Relaxed crystal structures

Os2BeSi (Fm-3m), relaxed in r2SCAN:
{"group": "Fm-3m", "cell": {"a": 5.73}, "sites": [["Os", "8c", 0.25, 0.25, 0.25], ["Be", "4a", 0, 0, 0], ["Si", "4b", 0.5, 0.5, 0.5]]}

LiPd2Si (Fm-3m), relaxed in r2SCAN:
{"group": "Fm-3m", "cell": {"a": 5.904}, "sites": [["Pd", "8c", 0.25, 0.25, 0.25], ["Li", "4a", 0, 0, 0], ["Si", "4b", 0.5, 0.5, 0.5]]}

LiRh2Si (Fm-3m), relaxed in r2SCAN:
{"group": "Fm-3m", "cell": {"a": 5.743}, "sites": [["Rh", "8c", 0.25, 0.25, 0.25], ["Li", "4a", 0, 0, 0], ["Si", "4b", 0.5, 0.5, 0.5]]}

LiOs2Si (Fm-3m), relaxed in r2SCAN:
{"group": "Fm-3m", "cell": {"a": 5.783}, "sites": [["Os", "8c", 0.25, 0.25, 0.25], ["Li", "4a", 0, 0, 0], ["Si", "4b", 0.5, 0.5, 0.5]]}

Rh2BeSi (Fm-3m), relaxed in r2SCAN:
{"group": "Fm-3m", "cell": {"a": 5.692}, "sites": [["Rh", "8c", 0.25, 0.25, 0.25], ["Be", "4a", 0, 0, 0], ["Si", "4b", 0.5, 0.5, 0.5]]}

Pt2BeSi (Fm-3m), relaxed in r2SCAN:
{"group": "Fm-3m", "cell": {"a": 5.894}, "sites": [["Pt", "8c", 0.25, 0.25, 0.25], ["Be", "4a", 0, 0, 0], ["Si", "4b", 0.5, 0.5, 0.5]]}

Pd2BeSi (Fm-3m), relaxed in r2SCAN:
{"group": "Fm-3m", "cell": {"a": 5.841}, "sites": [["Pd", "8c", 0.25, 0.25, 0.25], ["Be", "4a", 0, 0, 0], ["Si", "4b", 0.5, 0.5, 0.5]]}

OsBe2Si (F-43m), relaxed in HSE06:
{"group": "F-43m", "cell": {"a": 5.578}, "sites": [["Os", "4c", 0.25, 0.25, 0.25], ["Be", "4d", 0.75, 0.75, 0.75], ["Be", "4a", 0, 0, 0], ["Si", "4b", 0.5, 0.5, 0.5]]}

Ir2GaSi (Fm-3m), relaxed in r2SCAN:
{"group": "Fm-3m", "cell": {"a": 6.008}, "sites": [["Ir", "8c", 0.25, 0.25, 0.25], ["Ga", "4a", 0, 0, 0], ["Si", "4b", 0.5, 0.5, 0.5]]}

Li2IrSi (F-43m), relaxed in HSE06:
{"group": "F-43m", "cell": {"a": 5.769}, "sites": [["Ir", "4c", 0.25, 0.25, 0.25], ["Li", "4d", 0.75, 0.75, 0.75], ["Li", "4a", 0, 0, 0], ["Si", "4b", 0.5, 0.5, 0.5]]}

LiRu2Si (Fm-3m), relaxed in r2SCAN:
{"group": "Fm-3m", "cell": {"a": 5.762}, "sites": [["Ru", "8c", 0.25, 0.25, 0.25], ["Li", "4a", 0, 0, 0], ["Si", "4b", 0.5, 0.5, 0.5]]}

Os2BeSi (P4/mmm), relaxed in r2SCAN:
{"group": "P4/mmm", "cell": {"a": 2.878, "c": 5.67}, "sites": [["Os", "2h", 0.5, 0.5, 0.245], ["Be", "1a", 0, 0, 0], ["Si", "1b", 0, 0, 0.5]]}
